Relaxed structures: amorphous SiO2/HfO2 with an oxide layer of 50% Al and 50% Sm

Each slab has the added oxide between SiO2 below and HfO2 above. Learned potentials melted, quenched and relaxed it. DFT then relaxed only its middle, for up to 12 steps.

A slab (Al4Hf24O108Si24Sm4), relaxed in r2SCAN:
164
Lattice="10.5 0 0 0 10.5 0 0 0 29" pbc="T T F"
O 7.506 3.908 5.145
O 5.923 6.235 5.335
O 10.264 2.8 5.422
Si 8.931 3.667 5.931
Si 6.281 4.722 5.906
O 4.933 3.802 5.978
O 3.517 6.931 5.964
O 5.306 8.948 5.977
O 1.143 0.468 6.053
O 2.437 2.69 6.059
O 9.44 5.187 6.241
Si 5.055 7.336 6.2
O 4.754 1.205 6.27
Si 0.943 2.064 6.338
O 1.452 8.335 6.459
Si 3.985 2.627 6.607
O 1.377 5.684 6.784
Si 4.836 10.209 6.935
Si 2.263 7.018 6.967
Si 1.723 9.815 7.037
O 8.547 2.899 7.314
O 6.855 5.044 7.395
O 3.308 9.922 7.363
Si 10.419 5.594 7.462
O 5.298 7.05 7.788
O 0.447 2.175 7.907
O 3.798 2.827 8.212
O 10.167 6.987 8.239
O 5.816 10.239 8.241
Si 6.586 6.3 8.38
O 7.691 7.498 8.445
Si 9.658 3 8.492
O 2.628 7.058 8.547
O 1.031 9.946 8.459
O 10.247 4.505 8.645
Si 9.063 7.439 9.322
Si 5.101 10.091 9.719
Si 3.932 2.446 9.762
O 4.101 0.833 9.914
O 9.213 2.384 9.901
O 6.26 5.815 9.871
O 4.292 8.708 9.895
O 9.623 8.831 9.936
Si 0.607 9.525 9.94
Si 3.023 7.703 9.991
O 5.325 3.145 10.302
O 8.751 6.333 10.482
O 1.712 8.505 10.514
O 2.704 2.913 10.648
O 6.229 10.158 10.892
O 0.64 0.268 10.985
Si 7.286 5.942 11.113
O 3.306 6.645 11.194
Hf 9.924 1.669 11.615
Si 5.953 3.381 11.751
O 7.225 4.404 11.792
Si 6.882 0.426 12.125
O 8.458 0.448 12.092
O 0.09 3.5 12.268
O 6.889 6.943 12.268
O 6.368 1.937 12.351
Sm 2.477 2.835 12.764
O 4.787 3.898 12.783
O 1.849 5.215 12.841
Si 2.809 6.553 12.754
O 3.424 0.858 13.064
O 2.014 7.808 13.29
Si 0.369 4.688 13.366
O 9.782 5.797 13.461
O 0.3 1.294 13.559
O 6.343 10.212 13.591
O 4.088 6.203 13.74
Sm 1.757 9.891 13.741
Sm 7.797 6.192 14.107
Al 4.66 0.399 14.184
Si 4.638 4.742 14.223
O 0.756 3.814 14.738
O 8.449 0.581 14.937
O 3.39 3.917 14.853
O 8.139 8.385 14.877
O 3.748 9.632 14.944
Si 7.444 9.861 14.877
O 6.001 4.84 15.054
Hf 9.83 1.987 15.243
O 5.128 1.667 15.265
O 8.508 3.449 15.353
O 0.773 9.739 15.881
Al 2.157 3.472 16.032
O 1.25 1.89 16.154
O 6.519 9.607 16.197
O 7.84 6.195 16.437
O 0.062 6.537 16.478
Al 0.492 8.173 16.658
Si 4.881 1.965 16.803
Hf 7.565 4.294 16.87
Sm 4.182 8.935 16.92
Hf 7.591 8.026 17.038
O 3.453 2.681 17.196
Hf 0.899 0.539 17.527
O 9.488 1.236 17.479
O 6.057 2.905 17.479
O 1.783 4.437 17.496
O 5.72 7.395 17.481
O 2.053 8.039 17.496
O 9.501 8.759 17.618
O 4.967 0.593 17.686
O 9.221 4.269 17.97
Hf 0.215 5.512 18.138
O 2.617 10.305 18.244
O 6.688 4.958 18.843
Al 3.922 0.624 19.09
O 0.979 2.033 19.083
Hf 2.392 3.46 19.238
O 7.614 7.611 19.194
Hf 5.685 6.625 19.348
O 3.86 7.343 19.296
O 0.462 7.257 19.396
Hf 9.224 1.534 19.482
Hf 2.272 8.43 19.472
Hf 5.849 3.257 19.565
Hf 9.385 8.511 19.636
O 4.074 2.233 19.705
O 0.533 9.883 19.825
O 8.251 10.295 19.836
O 7.719 2.656 19.855
O 0.98 4.684 19.925
O 4.369 4.761 19.887
O 4.153 9.766 20.057
O 2.489 6.333 21.541
O 5.987 6.337 21.54
O 9.493 6.333 21.544
O 2.49 1.085 21.557
O 5.991 1.089 21.557
O 9.491 1.084 21.558
O 2.49 3.803 21.741
O 5.992 3.808 21.744
O 9.494 3.803 21.739
O 2.489 9.058 21.748
O 9.489 9.057 21.748
O 5.991 9.062 21.751
Hf 0.742 4.92 22.023
Hf 4.24 4.919 22.022
Hf 7.744 4.919 22.02
Hf 0.74 10.172 22.04
Hf 4.24 10.172 22.039
Hf 7.741 10.173 22.041
Hf 2.491 2.335 23.139
Hf 5.992 2.337 23.139
Hf 9.493 2.337 23.138
Hf 2.489 7.579 23.13
Hf 5.989 7.58 23.13
Hf 9.49 7.581 23.131
O 0.744 1.038 23.515
O 4.242 1.038 23.514
O 7.742 1.04 23.516
O 0.743 6.284 23.5
O 4.239 6.282 23.498
O 7.739 6.285 23.494
O 0.741 3.482 23.557
O 4.24 3.48 23.555
O 7.744 3.482 23.554
O 0.738 8.725 23.561
O 4.238 8.723 23.559
O 7.741 8.725 23.563

A slab (Al4Hf24O108Si24Sm4), relaxed in r2SCAN:
164
Lattice="10.5 0 0 0 10.5 0 0 0 29" pbc="T T F"
O 0.204 5.249 5.302
O 2.096 7.242 5.435
O 9.776 2.42 5.557
O 7.37 8.236 5.64
O 7.091 1.838 5.702
O 10 7.893 5.657
O 4.869 7.239 5.771
O 8.949 10.359 5.766
Si 0.604 6.722 5.922
Si 10.411 3.842 6.139
Si 8.625 1.405 6.188
Si 8.78 8.806 6.239
O 4.255 3.054 6.307
Si 3.409 7.758 6.28
O 3.461 9.398 6.304
Si 6.324 7.329 6.493
Si 5.748 2.313 6.59
O 1.421 3.504 6.722
O 7.015 5.874 6.682
O 5.224 0.851 7.111
O 9.135 4.276 7.051
Si 2.862 2.906 7.228
Si 3.783 0.12 7.335
O 2.651 1.291 7.298
O 6.499 3.457 7.462
Si 7.624 4.631 7.506
O 0.657 6.54 7.54
O 8.755 1.414 7.832
O 3.221 7.095 7.758
O 8.639 8.682 7.887
O 6.136 8.044 7.956
Si 1.826 6.92 8.581
O 3.176 3.6 8.687
Si 7.291 8.768 8.846
O 3.758 9.966 8.796
O 7.843 4.937 9.07
O 7.026 10.352 9.094
Si 8.182 1.013 9.28
O 1.713 8.257 9.476
O 2.013 5.735 9.666
O 1.422 0.239 9.786
Si 2.573 9.604 9.843
Si 2.522 4.249 10.039
O 7.897 2.38 10.095
O 9.341 0.374 10.174
O 5.861 3.748 10.345
Si 7.449 3.945 10.276
O 7.208 8.008 10.262
O 1.276 3.421 10.666
Si 0.255 0.22 10.901
O 3.625 4.245 11.227
O 4.351 1.655 11.415
O 3.108 9.482 11.365
Si 4.839 3.181 11.457
O 8.105 4.589 11.594
O 0.017 9.274 11.628
Si 6.518 8.299 11.732
O 5.886 9.767 11.748
O 0.68 1.294 12.021
Al 4.386 0.037 12.071
O 0.016 6.037 12.05
Si 0.961 2.883 12.177
O 5.428 7.184 12.253
Si 9.386 5.043 12.569
O 10.014 3.473 12.671
Sm 1.27 7.721 12.727
O 7.782 8.199 12.722
O 5.737 3.315 12.84
Al 9.145 9.237 12.79
O 2.03 3.224 13.292
O 8.919 0.335 13.371
Sm 8.069 2.376 13.646
Si 4.997 6.964 13.833
O 4.142 10.408 13.885
O 8.76 5.358 13.987
O 3.494 7.763 13.983
O 9.965 8.309 14.045
O 4.766 5.37 14.098
O 1.614 9.536 14.191
Si 5.421 3.91 14.353
Si 3.127 9.296 14.568
Al 2.571 3.336 14.93
O 6.013 7.567 14.865
O 4.308 2.887 14.959
O 6.577 1.179 15.145
O 6.822 3.742 15.113
Sm 8.23 7.28 15.103
Sm 10.061 10.479 15.35
O 8.992 2.054 15.651
Hf 4.875 0.792 15.822
O 2.439 4.878 15.754
O 2.072 1.919 15.863
O 3.352 9.535 16.158
O 8.448 9.266 16.273
Hf 7.406 2.411 16.841
O 9.234 6.553 17.236
O 5.801 10.038 17.253
O 5.237 1.958 17.421
O 0.62 0.21 17.524
O 6.245 4.255 17.468
O 0.754 3.88 17.564
Hf 2.199 5.41 17.59
O 1.411 7.414 17.592
Al 7.416 9.253 17.742
Hf 1.792 2.098 17.775
O 6.708 7.443 17.762
O 8.549 3.662 18.03
Hf 2.219 9.276 17.957
Hf 7.64 5.609 18.107
O 8.155 0.827 18.166
O 3.108 3.542 18.413
O 3.981 5.964 18.359
O 3.111 0.689 18.471
Hf 5.004 3.841 18.928
Hf 10.181 7.295 18.927
O 8.877 8.89 18.897
Hf 5.075 0.379 18.99
O 3.783 8.845 19.019
Hf 9.798 0.187 19.114
Hf 5.166 7.415 19.098
Hf 10.105 4.026 19.17
O 0.44 2.074 19.479
O 0.979 5.614 19.497
O 6.171 5.582 19.639
O 8.93 5.733 19.618
O 0.856 9.123 19.556
O 6.28 9.243 19.591
O 5.942 2.152 19.681
O 4.936 0.373 21.233
O 10.188 0.374 21.232
O 4.936 3.873 21.235
O 10.187 3.872 21.229
O 4.937 7.372 21.231
O 10.186 7.378 21.231
O 2.216 0.377 21.426
O 7.466 0.37 21.431
O 2.215 3.876 21.428
O 7.463 3.869 21.428
O 2.214 7.378 21.423
O 7.465 7.374 21.43
Hf 1.101 2.126 21.714
Hf 6.35 2.12 21.718
Hf 1.101 5.628 21.712
Hf 6.351 5.622 21.716
Hf 1.098 9.127 21.712
Hf 6.35 9.123 21.717
Hf 3.684 0.374 22.818
Hf 8.938 0.372 22.82
Hf 3.687 3.875 22.819
Hf 8.938 3.871 22.815
Hf 3.684 7.376 22.815
Hf 8.937 7.375 22.817
O 2.539 2.127 23.243
O 4.981 2.123 23.191
O 7.791 2.123 23.245
O 10.232 2.126 23.188
O 2.541 5.628 23.238
O 4.983 5.627 23.191
O 7.793 5.622 23.24
O 10.233 5.627 23.185
O 2.534 9.127 23.242
O 4.975 9.123 23.185
O 10.228 9.127 23.187
O 7.786 9.123 23.25

A slab (Al4Hf24O108Si24Sm4), relaxed in r2SCAN:
164
Lattice="10.5 0 0 0 10.5 0 0 0 29" pbc="T T F"
O 7.592 0.254 5.429
O 5.003 0.852 5.419
O 8.409 8.034 5.434
O 2.281 0.068 5.705
O 10.147 10.115 5.655
O 7.334 5.437 5.806
O 4.732 4.597 5.869
O 6.743 2.852 5.974
Si 8.635 9.6 5.956
Si 6.46 1.243 6.089
O 2.041 4.934 6.142
Si 3.574 0.929 6.217
O 3.147 2.494 6.172
O 9.927 5.965 6.239
Si 8.407 6.592 6.264
Si 6.264 4.363 6.424
Si 3.355 4.049 6.557
Si 0.918 10.482 6.603
Si 0.693 5.272 7.01
O 0.814 1.424 7.326
O 8.428 9.501 7.565
O 3.861 0.274 7.693
O 6.341 0.931 7.681
O 0.218 3.897 7.675
O 7.872 6.981 7.756
O 0.94 9.397 7.807
O 5.873 8.886 7.872
O 6.105 4.55 8.056
O 3.555 4.084 8.183
O 1.153 6.205 8.238
Si 7.405 8.448 8.261
Si 5.293 10.36 8.334
Si 0.314 2.493 8.416
O 9.287 2.164 8.809
Si 4.897 4.13 9.096
Si 0.566 9.444 9.396
O 1.25 2.578 9.744
O 5.337 2.702 9.708
Si 1.291 6.685 9.753
O 9.741 10.297 9.785
O 0.298 7.951 9.906
O 7.535 8.412 9.893
O 5.104 10.373 9.924
O 2.853 7.062 10.02
Si 9.077 1.229 10.124
O 1.836 10.003 10.226
O 4.66 5.132 10.293
O 7.512 1.264 10.48
O 0.692 5.604 10.784
Si 6.341 2.32 10.911
Si 4.06 6.475 10.96
O 5.365 7.455 10.98
Si 0.98 2.349 11.339
Si 6.772 8.148 11.292
O 9.937 1.806 11.395
O 6.997 3.674 11.476
Si 5.054 10.485 11.534
Si 2.129 10.253 11.801
O 2.067 1.362 11.977
O 5.408 1.501 11.984
O 6.335 9.587 12.023
O 3.687 9.882 12.118
O 1.118 3.626 12.305
Si 0.366 5.053 12.26
O 9.224 4.819 12.382
O 3.475 6.202 12.393
O 7.639 7.726 12.6
Si 7.862 3.975 12.819
O 1.092 9.548 12.775
O 8.124 2.568 13.514
O 0.703 5.956 13.533
O 8.705 10.117 13.618
O 7.151 5.025 13.791
Al 7.178 9.212 13.803
Al 10.457 9.755 14.05
Sm 9.001 6.581 14.176
Al 8.686 1.231 14.385
Sm 3.156 5.696 14.473
O 5.79 10.079 14.538
O 10.457 0.966 14.675
O 5.282 6.542 14.972
O 4.875 3.794 15.057
O 10.488 8.44 15.176
O 7.582 8.156 15.276
O 2.876 7.749 15.536
O 0.051 3.372 15.626
Sm 5.398 1.693 15.743
Hf 6.245 5.02 15.724
O 7.792 1.151 15.867
Si 0.615 1.889 15.896
O 8.417 5.262 15.949
Sm 4.967 8.555 15.928
O 2.198 1.575 15.961
O 1.588 5.499 16.365
Hf 1.292 7.769 16.715
Hf 10.061 4.829 16.983
O 6.623 3.017 17.24
O 9.938 6.928 17.219
Hf 8.213 8.186 17.201
O 4.279 0.088 17.299
O 10.448 1.35 17.297
O 4.829 5.703 17.407
O 4.068 2.909 17.603
O 6.417 9.198 17.614
O 1.506 9.511 17.73
Hf 8.273 1.58 17.77
Hf 2.721 1.352 17.931
Hf 2.95 4.927 17.89
O 8.952 9.869 17.968
O 1.672 3.344 18.063
O 9.188 3.399 18.133
O 7.269 6.831 18.245
O 2.026 6.696 18.519
O 6.657 1.172 19.002
Hf 5.535 2.946 19.037
Hf 5.337 10.057 19.032
Hf 0.127 10.056 19.089
Hf 5.664 6.295 19.221
Hf 0.253 2.864 19.372
O 1.412 1.144 19.463
O 0.121 4.962 19.529
O 4.129 1.234 19.605
O 6.438 4.562 19.62
O 4.671 8.201 19.591
O 9.37 1.28 19.656
O 3.877 4.774 19.656
O 10.421 8.144 19.742
Al 0.821 6.591 19.82
O 2.403 2.977 21.244
O 2.4 6.481 21.248
O 2.398 9.972 21.244
O 7.651 2.98 21.255
O 7.647 6.483 21.261
O 7.646 9.976 21.257
O 4.931 2.976 21.445
O 10.179 2.978 21.449
O 4.93 6.476 21.442
O 10.176 6.478 21.449
O 4.927 9.974 21.45
O 10.175 9.973 21.453
Hf 3.818 1.225 21.727
Hf 9.066 1.226 21.739
Hf 3.816 4.726 21.727
Hf 9.064 4.726 21.742
Hf 3.813 8.224 21.73
Hf 9.06 8.226 21.744
Hf 1.156 2.974 22.832
Hf 6.401 2.975 22.839
Hf 1.151 6.475 22.835
Hf 6.396 6.475 22.842
Hf 1.155 9.972 22.834
Hf 6.4 9.974 22.842
O 2.449 1.222 23.198
O 7.696 1.227 23.21
O 2.449 4.721 23.201
O 7.696 4.723 23.216
O 2.449 8.227 23.208
O 7.696 8.23 23.222
O 0.009 1.226 23.262
O 5.254 1.226 23.261
O 0.008 4.728 23.263
O 5.253 4.728 23.259
O 0.007 8.223 23.266
O 5.253 8.222 23.261

A slab (Al4Hf24O108Si24Sm4), relaxed in r2SCAN:
164
Lattice="10.5 0 0 0 10.5 0 0 0 29" pbc="T T F"
O 1.678 7.81 5.191
O 2.26 10.498 5.423
O 1.025 2.388 5.633
O 1.518 5.007 5.688
O 9.948 6.637 5.656
O 4.038 8.484 5.843
Si 2.509 8.99 5.949
O 7.526 5.428 5.962
Si 1.042 6.544 5.972
Si 2.102 1.363 6.298
O 3.497 2.172 6.288
O 5.216 6.1 6.323
O 5.687 0.768 6.448
O 5.747 3.474 6.363
Si 0.705 3.779 6.408
O 9.637 4.157 6.381
Si 9.001 5.64 6.51
Si 6.244 4.941 6.809
Si 4.978 2.168 6.903
Si 4.938 7.596 6.851
O 6.199 8.6 7.123
O 2.074 9.091 7.501
O 1.365 6.654 7.571
Si 6.011 10.142 7.59
O 1.629 1.094 7.847
O 0.963 3.523 8.01
O 8.922 6.267 8.002
O 4.189 7.248 8.219
O 7.383 0.137 8.258
O 9.574 1.588 8.307
O 6.573 4.87 8.416
O 4.911 2.234 8.546
Si 1.471 7.997 8.496
O 4.709 10.22 8.615
Si 0.591 2.062 8.65
O 10.448 8.305 8.924
Si 8.236 1.189 9.126
O 7.43 2.588 9.122
Si 6.052 3.388 9.109
Si 9.542 6.97 9.327
Si 3.983 7.513 9.82
O 2.361 7.696 9.828
O 10.24 5.726 10.165
Si 4.574 10.368 10.217
O 0.62 1.965 10.274
O 8.546 7.643 10.413
O 5.567 3.744 10.589
O 4.598 8.799 10.612
O 8.353 0.784 10.674
O 4.756 6.366 10.68
O 3.263 0.572 10.834
O 5.812 0.656 10.856
O 8.036 4.571 11.076
Si 9.56 5 11.462
Si 7.11 1.023 11.721
Si 6.686 3.977 11.735
Si 0.309 2.146 11.881
O 10.328 3.71 12.036
Si 8.486 7.564 12.043
Si 5.511 6.607 12.109
O 6.881 7.478 12.226
O 7.014 2.525 12.35
Si 2.887 0.778 12.412
O 1.827 2.045 12.53
O 9.315 6.21 12.556
O 9.918 1.104 12.721
O 6.033 5.115 12.711
O 9.281 8.672 12.919
O 2.099 9.954 12.883
O 7.274 0.032 12.959
O 4.577 7.249 13.211
O 2.882 4.977 13.277
O 4.076 1.185 13.414
Al 8.989 10.328 13.547
O 1.711 7.552 13.868
Al 3.138 6.509 13.975
Si 2.028 9.11 14.272
Sm 2.937 3.248 14.398
Sm 5.585 10.278 14.704
Hf 9.979 7.409 14.911
O 8.053 7.226 15.007
O 0.639 9.434 15.099
Sm 6.077 6.057 15.195
O 3.354 9.349 15.152
O 8.504 10.114 15.218
O 10.445 5.557 15.426
O 3.868 6.471 15.555
O 9.634 2.451 15.705
O 7.294 4.244 15.678
O 6.548 1.418 15.796
O 4.58 3.928 15.86
O 5.859 8.427 15.988
O 1.88 3.876 16.297
Hf 9.09 4.126 16.482
Hf 8.491 1.063 16.634
O 1.58 7.374 16.743
Al 1.294 5.556 16.8
O 9.621 7.994 16.842
Hf 6.03 3.017 16.938
Hf 7.608 8.301 17.08
Sm 3.888 7.958 17.158
Hf 0.861 9.183 17.231
Al 3.339 3.711 17.354
O 7.133 6.37 17.445
O 4.125 2.016 17.477
O 10.007 0.18 17.74
O 8.004 2.813 17.692
O 7.125 10.239 17.753
O 10.275 5.325 17.912
O 2.888 5.49 17.866
O 2.64 9.969 17.867
O 5.583 4.34 18.422
O 5.76 8.054 18.853
Hf 3.065 1.062 19.078
O 2.69 3.16 19.091
O 0.466 8.5 19.139
O 8.423 8.499 19.229
Hf 6.325 5.968 19.283
Hf 9.873 6.728 19.322
Hf 6.521 9.8 19.646
Hf 9.903 10.153 19.744
Hf 2.796 5.015 19.812
O 4.765 0.459 19.942
O 1.179 0.691 20.051
O 8.176 5.952 20.105
O 8.117 0.504 20.178
O 1.107 6.002 20.169
O 4.49 6.009 20.195
O 2.894 4.596 21.827
O 6.397 4.596 21.828
O 9.897 4.597 21.83
O 2.896 9.846 21.816
O 6.394 9.848 21.817
O 9.897 9.851 21.815
O 2.895 1.872 22.011
O 6.396 1.872 22.014
O 9.896 1.877 22.012
O 2.896 7.119 22.022
O 6.397 7.12 22.02
O 9.896 7.122 22.01
Hf 1.145 0.757 22.298
Hf 4.644 0.756 22.296
Hf 8.146 0.759 22.297
Hf 1.145 6.005 22.311
Hf 4.646 6.006 22.312
Hf 8.147 6.005 22.312
Hf 2.896 3.338 23.406
Hf 6.396 3.338 23.409
Hf 9.896 3.338 23.41
Hf 2.896 8.594 23.403
Hf 6.397 8.595 23.403
Hf 9.897 8.593 23.397
O 1.146 2.189 23.829
O 4.644 2.189 23.827
O 8.146 2.189 23.831
O 1.147 4.631 23.783
O 4.644 4.631 23.781
O 8.145 4.631 23.785
O 1.141 7.444 23.832
O 4.646 7.444 23.835
O 8.15 7.445 23.832
O 1.145 9.884 23.769
O 4.644 9.885 23.77
O 8.142 9.884 23.766

A slab (Al4Hf24O108Si24Sm4), relaxed in r2SCAN:
164
Lattice="10.5 0 0 0 10.5 0 0 0 29" pbc="T T F"
O 5.72 2.302 5.237
O 0.426 2.668 5.172
O 3.056 2.138 5.294
O 8.345 2.953 5.325
O 6.562 4.777 5.803
Si 6.883 3.196 5.932
Si 9.728 3.36 6.033
Si 4.426 1.811 6.085
Si 1.737 2.535 6.128
O 4.343 6.039 6.127
O 10.031 4.957 6.158
O 3.531 8.483 6.205
O 1.696 6.511 6.306
O 4.562 0.267 6.462
Si 3.181 6.99 6.707
O 1.871 3.975 6.896
Si 5.746 5.693 6.852
Si 0.891 5.282 6.998
O 1.403 1.349 7.204
O 6.633 6.939 7.34
Si 4.098 9.515 7.328
O 4.299 2.592 7.508
O 6.863 2.815 7.527
O 9.836 2.84 7.587
O 9.449 0.381 8.062
Si 0.095 1.511 8.16
O 5.412 4.876 8.213
O 5.341 8.984 8.217
Si 5.512 3.273 8.327
O 3.284 7.019 8.342
O 7.892 8.933 8.389
O 0.522 5.616 8.536
Si 6.588 8.017 8.544
O 2.936 9.624 8.48
Si 2.595 8.226 9.233
Si 8.567 10.152 9.207
O 0.982 8.06 9.252
O 0.374 2.003 9.663
Si 0.328 6.651 9.737
O 7.441 0.55 9.894
O 5.361 2.875 9.891
O 6.666 7.275 9.99
O 9.284 6.762 10.117
O 9.576 9.672 10.433
O 2.83 2.404 10.493
O 3.104 8.008 10.767
Si 1.347 2.033 10.931
Si 7.859 6.56 10.868
Si 4.368 2.227 11.02
O 1.265 6.122 10.974
O 7.667 5.035 11.27
O 4.769 0.756 11.426
O 1.201 0.566 11.563
Si 2.536 6.812 11.719
Si 10.227 10.367 11.759
Sm 6.806 0.134 11.915
O 0.676 3.155 11.961
O 3.708 5.74 12.036
O 9.166 0.984 12.234
Sm 8.565 3.255 12.211
O 7.946 7.504 12.216
O 4.332 3.163 12.395
O 6.771 2.177 12.848
O 0.151 9.164 12.777
Si 3.799 4.531 13.1
O 2.017 7.335 13.155
Si 0.793 3.863 13.449
O 10.136 5.022 13.397
Si 7.446 8.126 13.596
O 5.907 8.594 13.563
O 2.296 4.341 13.734
Si 1.404 8.727 13.696
O 8.222 9.533 13.868
O 2.567 9.765 13.952
O 4.823 4.607 14.326
O 7.895 4.057 14.431
Hf 5.856 2.861 14.47
O 0.341 2.803 14.585
Al 8.959 5.467 14.631
O 7.994 7.043 14.797
O 4.779 1.357 15.023
Sm 4.469 9.711 15.017
O 0.731 8.363 15.198
O 7.695 1.54 15.433
Al 8.163 10.384 15.377
O 9.565 4.947 16.217
O 6.901 9.357 16.175
Hf 8.261 3.214 16.334
O 9.768 10.38 16.283
Si 0.619 9.41 16.398
Sm 1.158 2.13 16.476
O 6.301 3.61 16.535
Al 7.349 7.614 16.453
O 1.925 10.399 16.56
O 5.882 6.733 16.74
O 4.391 9.64 17.415
O 9.655 2.254 17.622
O 8.447 6.861 17.625
Hf 6.012 5.223 17.918
O 0.371 8.787 17.869
O 1.018 3.993 18.02
O 8 4.277 18.226
O 2.8 2.114 18.314
Hf 9.772 5.409 18.259
O 7.983 9.21 18.303
O 4.103 4.595 18.352
Hf 6.132 10.13 18.379
Hf 2.938 0.033 18.482
O 7.43 1.221 18.541
Hf 9.413 0.149 18.598
Al 2.403 4.906 18.677
O 1.513 6.375 18.749
O 0.904 0.736 18.798
O 4.715 0.896 19.317
O 6.518 6.305 19.508
Hf 0.701 2.575 19.647
Hf 4.27 2.823 19.634
Hf 7.994 2.794 19.672
Hf 7.836 7.714 19.683
Hf 0.798 7.996 19.697
O 9.65 6.699 19.84
O 6.097 3.57 19.985
O 9.723 4.013 20.031
O 2.423 9.278 19.983
O 6.242 9.172 20.085
O 9.488 1.489 20.154
O 2.475 3.869 20.176
O 9.689 9.28 20.161
O 0.844 2.756 21.788
O 4.346 2.756 21.785
O 7.853 2.754 21.788
O 0.843 8.008 21.777
O 4.345 8.008 21.778
O 7.849 8.003 21.78
O 0.843 0.035 21.972
O 4.347 0.034 21.974
O 7.846 0.031 21.969
O 0.842 5.282 21.98
O 4.343 5.281 21.981
O 7.846 5.28 21.98
Hf 2.591 4.167 22.271
Hf 6.094 4.169 22.272
Hf 9.594 4.163 22.275
Hf 2.593 9.42 22.258
Hf 6.095 9.417 22.262
Hf 9.595 9.414 22.258
Hf 0.843 1.499 23.367
Hf 4.346 1.503 23.367
Hf 7.847 1.496 23.367
Hf 0.842 6.755 23.364
Hf 4.342 6.756 23.364
Hf 7.845 6.753 23.366
O 2.596 2.794 23.742
O 6.093 2.795 23.741
O 9.595 2.791 23.75
O 2.591 8.047 23.73
O 6.09 8.049 23.736
O 9.594 8.046 23.736
O 9.593 0.348 23.788
O 2.594 0.353 23.787
O 6.099 0.352 23.79
O 2.591 5.606 23.794
O 6.094 5.609 23.794
O 9.592 5.604 23.797

A slab (Al4Hf24O108Si24Sm4), relaxed in r2SCAN:
164
Lattice="10.5 0 0 0 10.5 0 0 0 29" pbc="T T F"
O 8.34 2.939 5.235
O 9.342 5.638 5.474
O 2.795 9.296 5.665
O 4.373 0.968 5.823
O 0.444 3.66 5.833
O 0.24 7.899 5.799
Si 9.357 4.074 5.921
O 2.63 5.498 5.94
O 7.881 7.636 6.196
O 5.598 9.187 6.245
Si 9.432 7.019 6.342
O 2.979 3.093 6.44
O 5.832 3.13 6.364
Si 4.148 9.952 6.371
O 5.072 6.774 6.533
Si 1.552 8.604 6.538
Si 7.42 2.819 6.643
Si 1.805 4.212 6.565
Si 4.413 2.364 6.671
Si 6.339 7.835 6.81
Si 3.541 6.37 6.988
O 8.438 3.956 7.319
O 2.469 7.542 7.403
O 0.802 9.751 7.402
O 7.462 1.465 7.577
O 9.897 6.681 7.882
O 1.189 4.68 8.022
O 3.784 10.035 7.963
O 4.423 2.023 8.26
O 3.766 5.393 8.263
O 6.7 7.83 8.387
Si 0.62 0.262 8.641
O 9.77 1.144 8.627
O 1.883 1.278 8.641
Si 3.447 0.871 8.825
Si 0.252 5.694 8.883
Si 8.202 1.289 9.031
O 6.183 4.421 9.276
Si 4.652 5.035 9.569
O 1.123 6.923 9.576
O 7.619 0.052 9.877
Si 6.292 7.547 9.929
O 0.586 9.705 9.858
O 7.982 2.612 9.958
O 10.212 4.846 10.136
O 5.038 6.526 10.19
O 3.657 1.106 10.407
Si 7.13 3.844 10.443
O 3.942 3.915 10.456
Si 0.907 8.232 10.51
O 7.631 7.037 10.663
O 5.768 8.901 10.732
Si 3.235 2.562 11.134
O 1.674 2.82 11.169
Si 6.895 10.038 11.247
O 10.096 7.935 11.407
O 2.223 8.432 11.369
Al 0.627 4.19 11.564
O 6.926 4.292 11.891
Si 8.601 7.666 11.858
O 6.177 0.758 11.992
O 7.899 9.146 12.146
O 4.021 2.317 12.532
O 1.796 5.172 12.497
Sm 3.893 8.14 12.537
O 9.766 3.732 12.565
Si 4.894 1.036 13.024
O 4.418 5.862 13.045
O 8.598 6.646 13.074
O 4.167 10.15 13.268
Si 2.906 5.465 13.614
Sm 6.573 5.543 13.836
Si 9.497 3.418 14.086
O 2.547 6.954 14.301
O 5.499 1.592 14.429
O 9.325 1.86 14.444
O 3.075 4.377 14.816
O 8.223 4.19 14.857
O 0.186 4.181 14.983
O 7.223 10.065 15.135
O 7.411 7.139 15.205
Sm 9.637 6.803 15.264
Si 6.207 0.762 15.609
O 0.977 0.984 15.579
O 4.921 7.903 15.644
O 9.757 8.981 15.771
O 5.898 4.403 15.857
Al 3.265 7.449 15.86
Hf 9.241 0.5 15.973
O 7.275 1.784 16.264
Hf 0.916 2.888 16.28
Al 7.359 3.52 16.288
Hf 6.628 8.507 16.414
O 2.185 8.576 16.529
Hf 4.057 4.369 16.58
Al 1.606 10.176 16.555
O 5.233 0.076 16.692
O 9.691 2.294 17.143
O 2.708 2.943 17.079
O 3.348 6.133 17.072
O 0.122 6.867 17.44
O 7.919 7.307 17.615
O 8.181 10.047 17.551
O 0.204 10.338 17.699
O 2.666 0.322 17.786
O 7.651 3.697 18.03
Hf 9.746 8.528 18.01
O 0.792 4.073 18.209
O 4.611 3.459 18.409
O 5.972 9.047 18.678
Hf 4.45 10.441 18.651
Sm 2.051 6.94 18.914
Hf 9.647 3.175 18.978
Hf 2.488 3.236 19.201
O 5.922 1.231 19.323
Hf 6.261 3.383 19.447
Hf 7.532 6.541 19.403
Hf 7.427 10.373 19.358
Hf 1.5 0.001 19.458
O 0.755 1.92 19.544
O 0.625 8.659 19.501
O 6.034 5.355 19.593
O 3.291 9.001 19.658
O 8.542 1.62 19.816
O 2.989 5.039 19.845
O 8.866 5.091 19.819
O 8.471 8.552 19.818
O 3.323 1.421 19.877
O 2.076 3.353 21.47
O 7.328 3.353 21.461
O 2.077 6.852 21.472
O 7.328 6.853 21.46
O 2.076 10.355 21.471
O 7.327 10.354 21.461
O 4.602 3.349 21.666
O 9.855 3.35 21.661
O 4.602 6.848 21.664
O 9.855 6.85 21.659
O 4.602 10.349 21.666
O 9.854 10.348 21.662
Hf 8.741 1.599 21.946
Hf 8.741 5.099 21.945
Hf 8.742 8.599 21.945
Hf 3.489 1.599 21.958
Hf 3.489 5.098 21.957
Hf 3.49 8.598 21.956
Hf 6.078 3.348 23.048
Hf 6.078 6.848 23.047
Hf 6.078 10.348 23.048
Hf 0.824 3.348 23.053
Hf 0.824 6.848 23.053
Hf 0.824 10.348 23.054
O 2.118 1.602 23.43
O 7.371 1.601 23.418
O 2.118 5.099 23.429
O 7.371 5.101 23.416
O 2.119 8.601 23.427
O 7.37 8.6 23.415
O 4.931 1.598 23.479
O 10.178 1.599 23.474
O 4.931 5.099 23.479
O 10.177 5.1 23.475
O 4.931 8.598 23.479
O 10.177 8.598 23.476
